Relaxed structures: P63/mmc Dy(10-10) on P-6m2 NbN(10-10)

3 cells of Dy(10-10) on 7 of NbN(10-10), with [1-21-3] along [2-423]; the film is strained by +1.4% and −3.2% in the plane and +0.6% along its normal. The learned potential PET-MAD placed the film on the substrate, for up to three pairs of terminations. DFT then relaxed up to 6 Å on each side of the interface, with the rest of the substrate held and the rest of the film rigid, and the same atoms of each slab alone.

The interface (Dy24N35Nb35), relaxed in r2SCAN+rVV10:
94
Lattice="2.8728 5.8961 0 -8.6183 2.9481 0 0 0 38.4" pbc="T T F"
Nb -5.746 2.946 7.657
Nb -2.873 2.946 7.657
Nb 0 2.946 7.657
Nb -5.746 5.895 7.657
Nb -2.873 5.895 7.657
Nb 0 5.895 7.657
Nb 2.872 5.895 7.657
N -1.439 1.471 8.499
N -7.184 4.419 8.499
N -4.311 4.419 8.499
N -1.439 4.419 8.499
N 1.434 4.419 8.499
N -4.311 7.367 8.499
N -1.439 7.367 8.499
Nb -2.874 1.473 10.183
Nb -0.001 1.473 10.183
Nb -5.747 4.421 10.183
Nb -2.874 4.421 10.183
Nb -0.001 4.421 10.183
Nb -5.747 7.369 10.183
Nb -2.874 7.369 10.183
N -7.185 2.947 11.044
N -4.312 2.947 11.044
N -1.439 2.947 11.044
N 1.434 2.947 11.044
N -4.312 5.895 11.044
N -1.439 5.895 11.044
N 1.434 5.895 11.044
Nb 0 0 12.748
Nb -5.745 2.948 12.748
Nb -2.873 2.948 12.748
Nb 0 2.948 12.748
Nb -5.745 5.896 12.748
Nb -2.873 5.896 12.748
Nb 0 5.896 12.748
N -4.309 1.474 13.599
N -1.436 1.474 13.599
N -7.182 4.422 13.599
N -4.309 4.422 13.599
N -1.436 4.422 13.599
N 1.436 4.422 13.599
N -4.309 7.37 13.599
Nb -2.873 1.473 15.302
Nb 0 1.473 15.302
Nb -5.745 4.424 15.315
Nb -2.873 4.424 15.302
Nb -0.001 4.423 15.302
Nb -5.745 7.368 15.307
Nb -2.873 7.372 15.308
N -1.438 2.949 16.141
N -1.437 5.899 16.149
N 1.437 5.894 16.146
N 1.434 2.943 16.165
N -7.179 2.957 16.16
N -4.308 2.954 16.167
N -4.312 5.888 16.16
Nb -5.738 2.941 17.887
Nb -2.876 2.938 17.853
Nb -0.001 2.959 17.852
Nb -5.752 5.898 17.893
Nb -2.875 5.9 17.856
Nb 0 5.894 17.871
Nb -5.741 8.835 17.851
N -1.428 1.479 18.536
N -1.445 4.417 18.549
N -4.305 7.371 18.515
N 1.423 4.439 18.578
N -1.43 7.355 18.588
N -7.205 4.426 18.74
N -4.292 4.421 18.735
Dy -0.655 1.431 20.628
Dy -5.768 4.405 20.738
Dy -2.248 4.429 20.653
Dy -4.305 7.327 20.678
Dy -4.007 1.51 20.821
Dy 1.077 4.292 20.805
Dy -2.012 2.621 23.423
Dy -3.868 5.523 23.434
Dy -5.771 8.547 23.412
Dy -5.328 2.61 24.147
Dy -7.211 5.582 24.11
Dy -0.478 5.563 24.076
Dy -0.957 1.17 26.325
Dy -2.872 4.118 26.325
Dy -4.787 7.066 26.325
Dy -6.223 4.118 27.45
Dy 0.48 4.118 27.45
Dy -1.435 7.066 27.45
Dy -1.917 2.646 29.416
Dy -3.832 5.594 29.416
Dy -5.747 8.543 29.416
Dy -5.264 2.641 30.562
Dy -7.179 5.59 30.562
Dy -0.476 5.59 30.562

The strained slab of P63/mmc Dy(10-10) alone (Dy24), relaxed in r2SCAN+rVV10:
24
Lattice="2.8728 5.8961 0 -8.6183 2.9481 0 0 0 24" pbc="T T F"
Dy -0.981 1.192 6.806
Dy -2.897 4.14 6.806
Dy -4.812 7.089 6.806
Dy -6.249 4.141 7.956
Dy 0.454 4.141 7.956
Dy -1.461 7.089 7.956
Dy -1.939 2.667 9.822
Dy -3.854 5.615 9.822
Dy -5.769 8.563 9.822
Dy -5.29 2.667 10.964
Dy -7.205 5.615 10.964
Dy -0.502 5.615 10.964
Dy -0.981 1.194 13.065
Dy -2.896 4.142 13.065
Dy -4.811 7.09 13.065
Dy -6.247 4.142 14.191
Dy 0.456 4.142 14.191
Dy -1.459 7.09 14.191
Dy -1.941 2.67 16.157
Dy -3.857 5.618 16.157
Dy -5.772 8.566 16.157
Dy -5.288 2.665 17.302
Dy -7.204 5.613 17.302
Dy -0.501 5.613 17.302
